Relaxed structures from a DFT study of these cases:
- HfCl4 adsorbed on a full inhibitor layer of butanethiol (bound by BuSH + OH* → C4H9S* + H2O; 5.6 per nm²) on Cu2O(100) with 5.6 bridging OH per nm² (a model of copper's native oxide)
- the reaction [C4H9S]* + HfCl4 → Cl* + [C4H9S]HfCl3 at a full inhibitor layer of butanethiol (bound by BuSH + OH* → C4H9S* + H2O; 5.6 per nm²) on Cu2O(100) with 5.6 bridging OH per nm² (a model of copper's native oxide)
- the reaction HfCl4 → HfCl3* + Cl* at a full inhibitor layer of butanethiol (bound by BuSH + OH* → C4H9S* + H2O; 5.6 per nm²) on Cu2O(100) with 5.6 bridging OH per nm² (a model of copper's native oxide)
- HfCl4 adsorbed on a full inhibitor layer of butanethiol (bound by BuSH + OH* → C4H9S* + H2O; 5.6 per nm²), less one molecule per cell, on Cu2O(100) with 5.6 bridging OH per nm² (a model of copper's native oxide)
- the reaction HfCl4 → HfCl3* + Cl* at a full inhibitor layer of butanethiol (bound by BuSH + OH* → C4H9S* + H2O; 5.6 per nm²), less one molecule per cell, on Cu2O(100) with 5.6 bridging OH per nm² (a model of copper's native oxide)
- the reaction O-H* + HfCl4 → O-HfCl3* + HCl at a full inhibitor layer of butanethiol (bound by BuSH + OH* → C4H9S* + H2O; 5.6 per nm²), less one molecule per cell, on Cu2O(100) with 5.6 bridging OH per nm² (a model of copper's native oxide)
- the reaction [C4H9S]* + HfCl4 → Cl* + [C4H9S]HfCl3 at a full inhibitor layer of butanethiol (bound by BuSH + OH* → C4H9S* + H2O; 5.6 per nm²), less one molecule per cell, on Cu2O(100) with 5.6 bridging OH per nm² (a model of copper's native oxide)

They can include metastable forms and reference structures, such as a clean host or a free molecule. Learned potentials proposed many of the starting structures, and made any amorphous part.

A slab (C32Cl4Cu64H80HfO32S8), relaxed in r2SCAN+rVV10 with the first 56 atoms held:
221
Lattice="11.9648 0 0 0 11.9648 0 0 0 32.5" pbc="T T F"
H 2.984 0.804 6.008
H 8.967 0.816 6.012
H 5.975 3.802 6.002
H 11.955 3.81 6.005
H 2.991 6.791 6.003
H 8.97 6.787 6
H 5.982 9.79 6.003
H 11.963 9.783 6.015
O 5.976 2.989 6.521
O 11.957 2.994 6.521
O 2.989 5.976 6.522
O 8.971 5.975 6.521
O 5.98 8.975 6.521
O 11.962 8.967 6.53
O 2.984 11.954 6.526
O 8.966 11.963 6.525
Cu 1.565 0.014 7.71
Cu 4.402 0.014 7.711
Cu 7.549 0.019 7.712
Cu 10.384 0.017 7.71
Cu 1.411 3.013 7.706
Cu 4.558 3.011 7.706
Cu 7.394 3.013 7.707
Cu 10.54 3.014 7.707
Cu 1.57 6.001 7.707
Cu 4.406 5.999 7.708
Cu 7.552 5.999 7.706
Cu 10.388 6.001 7.708
Cu 1.416 8.988 7.714
Cu 4.563 8.997 7.707
Cu 7.397 8.995 7.708
Cu 10.542 8.988 7.713
O 5.975 0.001 8.656
O 2.984 2.989 8.651
O 8.967 2.991 8.653
O 5.98 5.982 8.652
O 11.962 5.983 8.652
O 2.992 8.972 8.655
O 8.968 8.971 8.656
O 11.957 11.963 8.655
Cu 2.983 1.487 9.713
Cu 5.978 1.505 9.71
Cu 8.969 1.488 9.714
Cu 11.959 1.503 9.708
Cu 2.985 4.491 9.708
Cu 5.98 4.481 9.716
Cu 8.97 4.493 9.71
Cu 11.96 4.482 9.714
Cu 2.989 7.469 9.715
Cu 5.978 7.486 9.708
Cu 8.969 7.469 9.718
Cu 11.961 7.485 9.71
Cu 2.986 10.476 9.71
Cu 5.977 10.463 9.717
Cu 8.969 10.476 9.71
Cu 11.958 10.46 9.715
O 0.012 2.99 10.79
O 5.983 2.991 10.792
O 3.01 5.977 10.791
O 8.976 5.978 10.792
O 5.998 8.97 10.791
O 11.963 8.97 10.792
O 2.975 11.962 10.79
O 8.997 11.963 10.792
Cu 10.477 5.972 11.848
Cu 4.478 11.955 11.842
Cu 1.512 0.009 11.897
Cu 10.485 0.004 11.871
Cu 1.505 2.993 11.861
Cu 4.509 2.997 11.885
Cu 7.482 2.978 11.851
Cu 10.497 2.986 11.874
Cu 1.528 5.978 11.871
Cu 4.504 5.982 11.861
Cu 7.506 5.989 11.889
Cu 1.497 8.963 11.85
Cu 4.516 8.971 11.871
Cu 7.491 8.981 11.86
Cu 10.493 8.988 11.888
Cu 7.507 11.962 11.862
O 0.008 0.021 12.939
O 2.999 3.002 12.919
O 8.981 2.975 12.899
O 0.012 5.974 12.895
O 5.997 5.997 12.924
O 2.998 8.967 12.894
O 8.983 9.005 12.921
O 5.985 11.953 12.877
Cu 3.161 1.416 13.888
Cu 9.171 1.42 13.908
Cu 6.156 1.539 13.894
Cu 0.192 1.585 13.943
Cu 0.201 4.415 13.9
Cu 6.157 4.408 13.888
Cu 9.163 4.536 13.899
Cu 3.184 4.565 13.924
Cu 3.192 7.406 13.892
Cu 9.17 7.417 13.879
Cu 0.179 7.531 13.907
Cu 6.168 7.566 13.922
Cu 0.187 10.398 13.902
Cu 6.175 10.401 13.888
Cu 3.149 10.525 13.905
Cu 9.17 10.561 13.936
S 9.669 0.026 15.439
S 0.697 3.025 15.435
S 6.63 2.973 15.392
S 3.69 6.005 15.414
S 9.642 5.985 15.383
S 0.665 8.964 15.406
S 6.667 9.006 15.417
S 3.638 11.958 15.402
H 4.331 2.756 16.137
H 7.338 5.802 16.113
H 10.375 2.843 16.216
H 1.408 5.805 16.21
H 4.379 8.814 16.194
H 10.334 8.762 16.159
H 1.345 11.763 16.165
H 7.38 11.788 16.213
C 5.27 3.017 16.635
C 8.277 6.047 16.618
C 2.288 0.058 16.654
C 8.323 0.09 16.697
C 11.321 3.108 16.697
C 2.355 6.078 16.683
C 11.275 9.018 16.654
C 5.323 9.079 16.676
H 8.216 7.086 16.947
H 2.222 1.102 16.969
H 8.255 1.135 17.008
H 5.196 4.057 16.957
H 11.259 4.156 17
H 2.287 7.126 16.985
H 5.258 10.125 16.983
H 11.208 10.059 16.977
H 8.561 4.078 17.412
H 5.549 1.054 17.452
H 11.636 1.165 17.541
H 2.674 4.136 17.53
H 5.637 7.132 17.51
H 11.575 7.057 17.467
H 2.594 10.068 17.48
H 8.636 10.105 17.528
C 5.559 2.093 17.802
C 8.54 5.109 17.779
C 11.56 8.093 17.822
C 2.578 11.107 17.828
C 11.616 2.206 17.88
C 2.673 5.179 17.862
C 5.624 8.172 17.852
C 8.626 11.144 17.872
H 6.571 2.288 18.175
H 9.531 5.317 18.2
H 3.686 5.398 18.221
H 0.595 8.306 18.22
H 6.63 8.392 18.234
H 3.578 11.325 18.22
H 0.65 2.432 18.272
H 9.632 11.362 18.251
H 6.494 5.075 18.436
H 9.531 8.046 18.531
H 0.553 11.052 18.549
H 3.548 2.07 18.564
H 9.589 2.152 18.59
H 3.608 8.111 18.597
H 6.609 11.097 18.616
H 0.672 5.139 18.653
C 4.559 2.277 18.938
C 7.485 5.254 18.869
C 10.529 8.251 18.935
C 1.552 11.27 18.945
C 10.585 2.37 18.993
C 1.685 5.362 19.009
C 4.61 8.341 18.978
C 7.613 11.313 19
H 4.555 3.33 19.241
H 7.474 6.288 19.229
H 1.528 0.354 19.258
H 7.596 0.399 19.311
H 10.56 3.42 19.308
H 1.673 6.417 19.306
H 10.511 9.297 19.26
H 4.581 9.394 19.279
H 7.731 3.268 19.733
H 4.844 0.343 19.89
H 10.88 0.43 19.924
H 10.799 6.298 19.853
H 4.922 6.414 19.936
H 1.844 9.33 19.881
H 7.905 9.375 19.942
H 1.979 3.436 19.972
C 7.696 4.314 20.045
C 10.788 7.353 20.137
C 4.846 1.405 20.152
C 10.851 1.486 20.203
C 2.005 4.5 20.222
C 4.908 7.476 20.195
C 1.827 10.388 20.155
C 7.899 10.434 20.211
H 8.653 4.529 20.536
H 5.826 1.634 20.578
H 3.004 4.721 20.607
H 11.755 7.576 20.597
H 5.885 7.722 20.62
H 2.796 10.626 20.602
H 8.874 10.668 20.645
H 11.811 1.732 20.667
H 6.891 4.415 20.776
H 4.099 1.557 20.935
H 10.018 7.484 20.902
H 1.063 10.521 20.924
H 10.075 1.61 20.963
H 1.291 4.672 21.028
H 4.159 7.619 20.978
H 7.145 10.577 20.989
Cl 10.796 4.461 22.52
Cl 7.612 6.504 22.923
Cl 7.52 2.664 23.177
Hf 8.736 4.588 23.546
Cl 9.111 4.731 25.808

A slab (C32Cl4Cu64H80HfO32S8), relaxed in r2SCAN+rVV10 with the first 56 atoms held:
221
Lattice="11.9648 0 0 0 11.9648 0 0 0 32.5" pbc="T T F"
H 2.984 0.804 6.008
H 8.967 0.816 6.012
H 5.975 3.802 6.002
H 11.955 3.81 6.005
H 2.991 6.791 6.003
H 8.97 6.787 6
H 5.982 9.79 6.003
H 11.963 9.783 6.015
O 5.976 2.989 6.521
O 11.957 2.994 6.521
O 2.989 5.976 6.522
O 8.971 5.975 6.521
O 5.98 8.975 6.521
O 11.962 8.967 6.53
O 2.984 11.954 6.526
O 8.966 11.963 6.525
Cu 1.565 0.014 7.71
Cu 4.402 0.014 7.711
Cu 7.549 0.019 7.712
Cu 10.384 0.017 7.71
Cu 1.411 3.013 7.706
Cu 4.558 3.011 7.706
Cu 7.394 3.013 7.707
Cu 10.54 3.014 7.707
Cu 1.57 6.001 7.707
Cu 4.406 5.999 7.708
Cu 7.552 5.999 7.706
Cu 10.388 6.001 7.708
Cu 1.416 8.988 7.714
Cu 4.563 8.997 7.707
Cu 7.397 8.995 7.708
Cu 10.542 8.988 7.713
O 5.975 0.001 8.656
O 2.984 2.989 8.651
O 8.967 2.991 8.653
O 5.98 5.982 8.652
O 11.962 5.983 8.652
O 2.992 8.972 8.655
O 8.968 8.971 8.656
O 11.957 11.963 8.655
Cu 2.983 1.487 9.713
Cu 5.978 1.505 9.71
Cu 8.969 1.488 9.714
Cu 11.959 1.503 9.708
Cu 2.985 4.491 9.708
Cu 5.98 4.481 9.716
Cu 8.97 4.493 9.71
Cu 11.96 4.482 9.714
Cu 2.989 7.469 9.715
Cu 5.978 7.486 9.708
Cu 8.969 7.469 9.718
Cu 11.961 7.485 9.71
Cu 2.986 10.476 9.71
Cu 5.977 10.463 9.717
Cu 8.969 10.476 9.71
Cu 11.958 10.46 9.715
O 6.001 2.99 10.794
O 11.96 2.99 10.788
O 2.974 5.977 10.788
O 8.995 5.978 10.794
O 0.016 8.97 10.794
O 5.971 8.971 10.79
O 3.007 11.962 10.793
O 8.961 11.963 10.79
Cu 1.497 2.981 11.843
Cu 4.472 5.966 11.843
Cu 7.471 8.954 11.845
Cu 10.459 11.952 11.848
Cu 4.5 0.006 11.865
Cu 7.495 0.006 11.894
Cu 4.517 2.987 11.873
Cu 7.494 3.001 11.864
Cu 10.492 3.002 11.889
Cu 1.512 5.996 11.896
Cu 7.504 5.971 11.863
Cu 10.486 5.992 11.868
Cu 1.506 8.98 11.868
Cu 4.504 8.978 11.892
Cu 10.495 8.962 11.871
Cu 1.52 11.954 11.867
O 5.989 0.017 12.933
O 2.996 2.981 12.892
O 8.986 3.018 12.927
O 0.008 6.019 12.937
O 5.979 5.955 12.877
O 8.973 8.943 12.888
O 2.997 8.988 12.931
O -0.001 11.94 12.887
Cu 3.192 1.419 13.89
Cu 9.106 1.419 13.881
Cu 0.196 1.528 13.892
Cu 6.168 1.589 13.928
Cu 0.181 4.418 13.878
Cu 6.168 4.407 13.893
Cu 3.137 4.539 13.906
Cu 9.183 4.576 13.935
Cu 3.14 7.396 13.894
Cu 9.175 7.394 13.902
Cu 6.144 7.502 13.896
Cu 0.184 7.582 13.945
Cu 0.187 10.389 13.901
Cu 6.137 10.377 13.875
Cu 3.197 10.547 13.936
Cu 9.121 10.504 13.892
S 3.697 0.028 15.422
S 0.656 2.978 15.377
S 6.662 3.023 15.43
S 3.598 5.972 15.412
S 9.684 6.008 15.436
S 6.614 8.944 15.383
S 0.683 9.013 15.448
S 9.558 11.949 15.389
H 10.315 2.778 16.097
H 4.322 8.736 16.146
H 7.249 11.716 16.101
H 4.37 2.827 16.199
H 1.297 5.766 16.153
H 7.397 5.81 16.217
H 10.356 8.826 16.22
H 1.415 11.791 16.212
C 8.18 0.015 16.611
C 11.252 3.016 16.607
C 5.265 8.994 16.636
C 2.359 0.104 16.688
C 5.311 3.1 16.683
C 2.235 6.023 16.653
C 8.342 6.077 16.698
C 11.298 9.101 16.701
H 8.096 1.053 16.935
H 2.288 1.152 16.987
H 5.239 4.148 16.983
H 11.189 4.05 16.952
H 2.165 7.063 16.975
H 8.274 7.122 17.008
H 5.198 10.035 16.958
H 11.228 10.152 16.992
H 11.555 1.037 17.368
H 5.573 7.034 17.449
H 8.449 10.016 17.432
H 5.628 1.159 17.532
H 2.537 4.061 17.465
H 8.665 4.128 17.527
H 2.693 10.13 17.535
H 11.6 7.166 17.573
C 11.514 2.061 17.754
C 2.517 5.097 17.821
C 5.557 8.07 17.803
C 8.46 11.054 17.78
C 5.614 2.201 17.866
C 8.647 5.167 17.873
C 11.597 8.214 17.894
C 2.672 11.172 17.87
H 0.53 2.276 18.195
H 6.619 2.426 18.245
H 3.515 5.313 18.222
H 6.557 8.286 18.196
H 9.47 11.247 18.157
H 3.676 11.404 18.248
H 9.65 5.392 18.257
H 0.64 8.433 18.269
H 9.458 1.978 18.373
H 0.484 5.052 18.523
H 3.531 8.011 18.52
H 6.447 11.043 18.536
H 3.599 2.141 18.616
H 6.63 5.087 18.613
H 9.581 8.193 18.643
H 0.657 11.107 18.613
C 10.437 2.167 18.828
C 1.483 5.249 18.932
C 4.53 8.228 18.919
C 7.457 11.245 18.912
C 4.601 2.374 18.993
C 7.629 5.324 18.998
C 10.587 8.413 19.02
C 1.658 11.333 18.998
H 7.457 0.333 19.215
H 10.401 3.193 19.207
H 4.505 9.275 19.236
H 1.632 0.418 19.313
H 4.572 3.429 19.289
H 1.469 6.291 19.268
H 7.591 6.375 19.304
H 10.575 9.47 19.307
H 10.731 0.17 19.649
H 1.749 3.284 19.826
H 4.823 6.285 19.849
H 7.951 3.395 19.948
H 7.735 9.311 19.867
H 1.986 9.395 19.921
H 4.909 0.453 19.958
C 10.645 1.205 19.988
H 10.868 6.495 20.003
C 1.735 4.336 20.125
C 4.801 7.342 20.127
C 7.737 10.373 20.128
C 4.904 1.515 20.212
C 7.929 4.456 20.213
C 10.87 7.56 20.249
C 1.954 10.451 20.203
H 11.574 1.445 20.519
H 5.885 1.758 20.629
H 2.698 4.554 20.593
H 8.903 4.706 20.643
H 5.766 7.581 20.581
H 8.714 10.603 20.56
H 2.921 10.703 20.646
H 9.812 1.254 20.692
H 11.85 7.798 20.674
H 0.96 4.454 20.887
H 4.032 7.47 20.892
H 6.985 10.525 20.907
H 4.161 1.667 20.998
H 7.177 4.59 20.993
H 10.121 7.726 21.027
H 1.192 10.566 20.976
Cl 1.644 1.479 22.578
Cl 10.701 11.003 22.787
Cl 10.102 2.801 23.252
Hf 11.562 1.041 23.545
Cl 11.917 0.815 25.804

A slab (C32Cl4Cu64H80HfO32S8), relaxed in r2SCAN+rVV10 with the first 56 atoms held:
221
Lattice="11.9648 0 0 0 11.9648 0 0 0 32.5" pbc="T T F"
H 2.984 0.804 6.008
H 8.967 0.816 6.012
H 5.975 3.802 6.002
H 11.955 3.81 6.005
H 2.991 6.791 6.003
H 8.97 6.787 6
H 5.982 9.79 6.003
H 11.963 9.783 6.015
O 5.976 2.989 6.521
O 11.957 2.994 6.521
O 2.989 5.976 6.522
O 8.971 5.975 6.521
O 5.98 8.975 6.521
O 11.962 8.967 6.53
O 2.984 11.954 6.526
O 8.966 11.963 6.525
Cu 1.565 0.014 7.71
Cu 4.402 0.014 7.711
Cu 7.549 0.019 7.712
Cu 10.384 0.017 7.71
Cu 1.411 3.013 7.706
Cu 4.558 3.011 7.706
Cu 7.394 3.013 7.707
Cu 10.54 3.014 7.707
Cu 1.57 6.001 7.707
Cu 4.406 5.999 7.708
Cu 7.552 5.999 7.706
Cu 10.388 6.001 7.708
Cu 1.416 8.988 7.714
Cu 4.563 8.997 7.707
Cu 7.397 8.995 7.708
Cu 10.542 8.988 7.713
O 5.975 0.001 8.656
O 2.984 2.989 8.651
O 8.967 2.991 8.653
O 5.98 5.982 8.652
O 11.962 5.983 8.652
O 2.992 8.972 8.655
O 8.968 8.971 8.656
O 11.957 11.963 8.655
Cu 2.983 1.487 9.713
Cu 5.978 1.505 9.71
Cu 8.969 1.488 9.714
Cu 11.959 1.503 9.708
Cu 2.985 4.491 9.708
Cu 5.98 4.481 9.716
Cu 8.97 4.493 9.71
Cu 11.96 4.482 9.714
Cu 2.989 7.469 9.715
Cu 5.978 7.486 9.708
Cu 8.969 7.469 9.718
Cu 11.961 7.485 9.71
Cu 2.986 10.476 9.71
Cu 5.977 10.463 9.717
Cu 8.969 10.476 9.71
Cu 11.958 10.46 9.715
O -0.001 2.99 10.788
O 5.985 2.991 10.791
O 3 5.977 10.789
O 8.976 5.978 10.792
O -0.001 8.97 10.791
O 5.987 8.97 10.789
O 2.978 11.962 10.789
O 8.984 11.962 10.79
Cu 4.478 11.954 11.847
Cu 1.499 -0.001 11.873
Cu 1.494 2.985 11.854
Cu 4.497 2.984 11.864
Cu 7.481 2.978 11.856
Cu 10.479 2.981 11.865
Cu 1.512 5.972 11.861
Cu 4.496 5.973 11.855
Cu 7.492 5.976 11.87
Cu 10.473 5.971 11.853
Cu 1.496 8.963 11.853
Cu 4.5 8.966 11.862
Cu 7.482 8.972 11.856
Cu 10.48 8.974 11.867
Cu 7.491 11.956 11.854
Cu 10.475 11.962 11.863
O 0.002 0.003 12.924
O 2.992 2.982 12.905
O 8.977 2.971 12.91
O 0.007 5.967 12.903
O 5.99 5.975 12.913
O 2.995 8.961 12.903
O 8.978 8.982 12.912
O 5.981 11.948 12.889
Cu 3.162 1.419 13.901
Cu 9.168 1.419 13.919
Cu 6.173 1.517 13.92
Cu 0.193 4.414 13.912
Cu 6.163 4.406 13.901
Cu 3.19 4.522 13.93
Cu 9.167 4.517 13.926
Cu 3.189 7.403 13.901
Cu 9.165 7.414 13.896
Cu 0.197 7.507 13.929
Cu 6.17 7.523 13.932
Cu 0.188 10.398 13.909
Cu 6.168 10.399 13.9
Cu 3.163 10.502 13.931
Cu 9.175 10.517 13.944
Cu 0.187 1.544 13.952
S 9.643 0.001 15.432
S 0.656 3.001 15.433
S 6.623 2.971 15.403
S 3.665 5.979 15.406
S 9.62 5.983 15.4
S 0.655 8.964 15.409
S 6.631 8.981 15.413
S 3.617 11.959 15.413
H 7.315 5.796 16.131
H 4.327 2.748 16.153
H 10.328 2.811 16.2
H 1.379 5.771 16.187
H 10.328 8.749 16.171
H 4.336 8.785 16.171
H 1.323 11.758 16.176
H 7.351 11.755 16.196
C 5.265 3.013 16.647
C 8.254 6.045 16.634
C 2.265 0.058 16.664
C 8.292 0.055 16.686
C 11.27 3.079 16.686
C 2.323 6.044 16.667
C 5.277 9.05 16.661
C 11.269 9.013 16.661
H 2.196 1.103 16.974
H 8.221 1.098 17.001
H 5.189 4.054 16.966
H 11.203 4.127 16.986
H 2.251 7.089 16.973
H 8.19 7.087 16.958
H 5.208 10.095 16.97
H 11.196 10.054 16.981
H 8.548 4.083 17.443
H 5.562 1.056 17.472
H 11.585 1.138 17.538
H 2.648 4.099 17.507
H 5.588 7.102 17.497
H 11.591 7.057 17.479
H 2.583 10.074 17.499
H 8.614 10.067 17.509
C 5.562 2.096 17.818
C 2.634 5.141 17.844
C 8.522 5.117 17.802
C 5.57 8.142 17.84
C 11.567 8.094 17.83
C 2.56 11.114 17.842
C 11.563 2.181 17.872
C 8.591 11.105 17.858
H 6.571 2.303 18.192
H 9.512 5.334 18.221
H 3.641 5.366 18.216
H 0.602 8.319 18.223
H 6.57 8.365 18.23
H 3.559 11.341 18.233
H 9.591 11.33 18.248
H 0.598 2.409 18.264
H 6.477 5.07 18.464
H 3.551 2.053 18.577
H 9.537 2.125 18.587
H 0.626 5.073 18.613
H 9.543 8.021 18.553
H 3.548 8.071 18.569
H 0.536 11.043 18.565
H 6.569 11.028 18.586
C 7.467 5.265 18.891
C 10.542 8.244 18.949
C 4.557 2.274 18.951
C 10.534 2.35 18.985
C 1.631 5.31 18.98
C 4.546 8.308 18.957
C 1.533 11.275 18.958
C 7.567 11.258 18.978
H 4.54 3.328 19.249
H 7.446 6.303 19.239
H 7.532 0.343 19.29
H 1.498 0.362 19.263
H 10.506 3.402 19.292
H 1.602 6.364 19.278
H 10.511 9.292 19.268
H 4.51 9.361 19.257
H 7.724 3.292 19.783
H 4.866 0.348 19.911
H 10.836 0.418 19.931
H 1.953 3.388 19.942
H 10.839 6.3 19.875
H 4.868 6.385 19.92
H 1.848 9.346 19.908
H 7.883 9.323 19.918
C 7.692 4.343 20.08
C 4.854 1.41 20.169
C 10.808 1.477 20.202
C 1.951 4.451 20.196
C 4.841 7.447 20.178
C 10.824 7.357 20.153
C 1.821 10.405 20.174
C 7.857 10.382 20.189
H 5.83 1.655 20.597
H 8.653 4.566 20.557
H 2.938 4.694 20.599
H 11.797 7.59 20.595
H 5.812 7.703 20.61
H 8.826 10.631 20.631
H 2.789 10.657 20.615
H 11.771 1.727 20.655
H 6.895 4.454 20.818
H 10.065 7.488 20.927
H 1.059 10.537 20.945
H 4.104 1.556 20.95
H 10.038 1.607 20.966
H 1.22 4.603 20.991
H 4.085 7.584 20.954
H 7.096 10.51 20.963
Cl 10.753 4.454 22.563
Cl 7.721 6.752 22.79
Cl 7.361 2.984 23.407
Hf 8.725 4.834 23.59
Cl 9.143 5.166 25.823

A slab (C32Cu64H80O32S8), relaxed in r2SCAN+rVV10 with the first 56 atoms held:
216
Lattice="11.9648 0 0 0 11.9648 0 0 0 27.5" pbc="T T F"
H 2.984 0.804 6.008
H 8.967 0.816 6.012
H 5.975 3.802 6.002
H 11.955 3.81 6.005
H 2.991 6.791 6.003
H 8.97 6.787 6
H 5.982 9.79 6.003
H 11.963 9.783 6.015
O 5.976 2.989 6.521
O 11.957 2.994 6.521
O 2.989 5.976 6.522
O 8.971 5.975 6.521
O 5.98 8.975 6.521
O 11.962 8.967 6.53
O 2.984 11.954 6.526
O 8.966 11.963 6.525
Cu 1.565 0.014 7.71
Cu 4.402 0.014 7.711
Cu 7.549 0.019 7.711
Cu 10.384 0.017 7.71
Cu 1.411 3.013 7.706
Cu 4.558 3.011 7.706
Cu 7.394 3.013 7.707
Cu 10.54 3.014 7.707
Cu 1.57 6.001 7.706
Cu 4.406 5.999 7.708
Cu 7.552 5.999 7.706
Cu 10.388 6.001 7.708
Cu 1.416 8.988 7.714
Cu 4.563 8.997 7.706
Cu 7.397 8.995 7.708
Cu 10.542 8.988 7.713
O 5.975 0.001 8.656
O 2.984 2.989 8.651
O 8.967 2.991 8.653
O 5.98 5.982 8.652
O 11.962 5.983 8.652
O 2.992 8.972 8.655
O 8.968 8.971 8.656
O 11.957 11.963 8.655
Cu 2.983 1.487 9.713
Cu 5.978 1.505 9.71
Cu 8.969 1.488 9.714
Cu 11.959 1.503 9.708
Cu 2.985 4.491 9.708
Cu 5.98 4.481 9.716
Cu 8.97 4.493 9.71
Cu 11.96 4.482 9.714
Cu 2.989 7.469 9.715
Cu 5.978 7.486 9.708
Cu 8.969 7.469 9.718
Cu 11.961 7.485 9.71
Cu 2.986 10.476 9.71
Cu 5.977 10.463 9.717
Cu 8.969 10.476 9.71
Cu 11.958 10.46 9.715
O 0.004 2.99 10.79
O 5.984 2.991 10.793
O 2.996 5.977 10.79
O 8.976 5.978 10.793
O 0.001 8.97 10.793
O 5.987 8.97 10.791
O 2.991 11.962 10.792
O 8.979 11.962 10.792
Cu 1.5 2.984 11.854
Cu 4.506 2.988 11.88
Cu 7.481 2.983 11.855
Cu 10.49 2.986 11.876
Cu 1.517 5.976 11.876
Cu 4.491 5.974 11.855
Cu 7.498 5.978 11.881
Cu 10.473 5.974 11.855
Cu 1.499 8.965 11.855
Cu 4.508 8.968 11.877
Cu 7.482 8.966 11.856
Cu 10.489 8.969 11.881
Cu 1.514 11.961 11.881
Cu 4.488 11.957 11.853
Cu 7.499 11.96 11.876
Cu 10.474 11.958 11.857
O 2.994 2.984 12.911
O 8.978 2.981 12.907
O 0.005 5.973 12.908
O 5.986 5.977 12.912
O 2.995 8.964 12.907
O 8.977 8.968 12.913
O 0.003 11.958 12.914
O 5.985 11.955 12.906
Cu 3.166 1.408 13.893
Cu 9.153 1.409 13.894
Cu 0.186 1.55 13.923
Cu 6.164 1.544 13.919
Cu 0.179 4.401 13.894
Cu 6.158 4.4 13.893
Cu 3.176 4.54 13.922
Cu 9.157 4.535 13.92
Cu 3.17 7.391 13.893
Cu 9.149 7.391 13.894
Cu 0.184 7.527 13.921
Cu 6.168 7.533 13.922
Cu 0.176 10.382 13.895
Cu 6.16 10.383 13.893
Cu 3.174 10.519 13.92
Cu 9.159 10.524 13.924
S 9.641 0.001 15.416
S 0.667 2.992 15.415
S 6.645 2.986 15.411
S 3.657 5.982 15.414
S 9.637 5.978 15.411
S 0.664 8.969 15.413
S 6.649 8.975 15.415
S 3.654 11.961 15.412
H 4.353 2.777 16.175
H 10.34 2.782 16.18
H 1.366 5.771 16.18
H 7.344 5.767 16.174
H 4.357 8.763 16.179
H 10.336 8.758 16.175
H 1.362 11.751 16.175
H 7.349 11.755 16.18
C 2.303 0.055 16.663
C 8.289 0.06 16.668
C 5.294 3.046 16.662
C 11.281 3.052 16.667
C 2.307 6.042 16.667
C 8.285 6.036 16.662
C 5.298 9.034 16.667
C 11.276 9.027 16.664
H 2.229 1.099 16.974
H 8.216 1.105 16.978
H 5.221 4.09 16.973
H 11.207 4.096 16.977
H 2.232 7.087 16.976
H 8.211 7.08 16.973
H 5.223 10.078 16.977
H 11.202 10.071 16.974
H 5.618 1.097 17.495
H 11.607 1.104 17.501
H 2.634 4.095 17.501
H 8.61 4.088 17.495
H 5.625 7.086 17.5
H 11.602 7.079 17.496
H 2.628 10.071 17.496
H 8.615 10.077 17.501
C 5.591 2.137 17.839
C 11.579 2.144 17.845
C 2.606 5.135 17.844
C 8.582 5.127 17.839
C 5.596 8.126 17.844
C 11.573 8.118 17.84
C 2.599 11.111 17.84
C 8.587 11.117 17.845
H 0.612 2.374 18.238
H 6.589 2.366 18.233
H 3.604 5.365 18.237
H 9.579 5.357 18.233
H 0.605 8.348 18.235
H 6.594 8.357 18.238
H 3.597 11.341 18.234
H 9.585 11.347 18.238
H 3.566 2.061 18.554
H 9.554 2.067 18.56
H 0.581 5.058 18.561
H 6.556 5.05 18.553
H 3.571 8.045 18.558
H 9.547 8.039 18.553
H 0.574 11.033 18.553
H 6.562 11.04 18.561
C 4.56 2.294 18.952
C 10.549 2.3 18.958
C 1.576 5.292 18.958
C 7.55 5.283 18.952
C 4.565 8.281 18.956
C 10.54 8.273 18.952
C 1.568 11.266 18.952
C 7.557 11.273 18.958
H 1.529 0.352 19.259
H 7.518 0.36 19.264
H 4.523 3.344 19.259
H 10.51 3.351 19.264
H 1.538 6.343 19.264
H 7.512 6.334 19.259
H 4.524 9.332 19.262
H 10.501 9.323 19.259
H 4.871 0.363 19.901
H 10.862 0.371 19.908
H 1.889 3.362 19.909
H 7.862 3.353 19.9
H 10.855 6.343 19.9
H 4.882 6.352 19.907
H 1.881 9.336 19.901
H 7.87 9.344 19.908
C 4.842 1.422 20.169
C 10.831 1.43 20.175
C 1.859 4.422 20.175
C 7.832 4.412 20.168
C 4.848 7.411 20.174
C 10.822 7.401 20.169
C 1.849 10.395 20.169
C 7.84 10.403 20.175
H 5.806 1.674 20.617
H 11.795 1.683 20.623
H 2.824 4.674 20.622
H 8.796 4.664 20.617
H 5.811 7.667 20.623
H 11.785 7.655 20.619
H 2.813 10.648 20.619
H 8.805 10.656 20.623
H 4.074 1.552 20.934
H 10.063 1.56 20.94
H 7.063 4.541 20.933
H 1.092 4.553 20.942
H 4.079 7.539 20.938
H 10.052 7.529 20.933
H 1.08 10.523 20.934
H 7.072 10.534 20.941
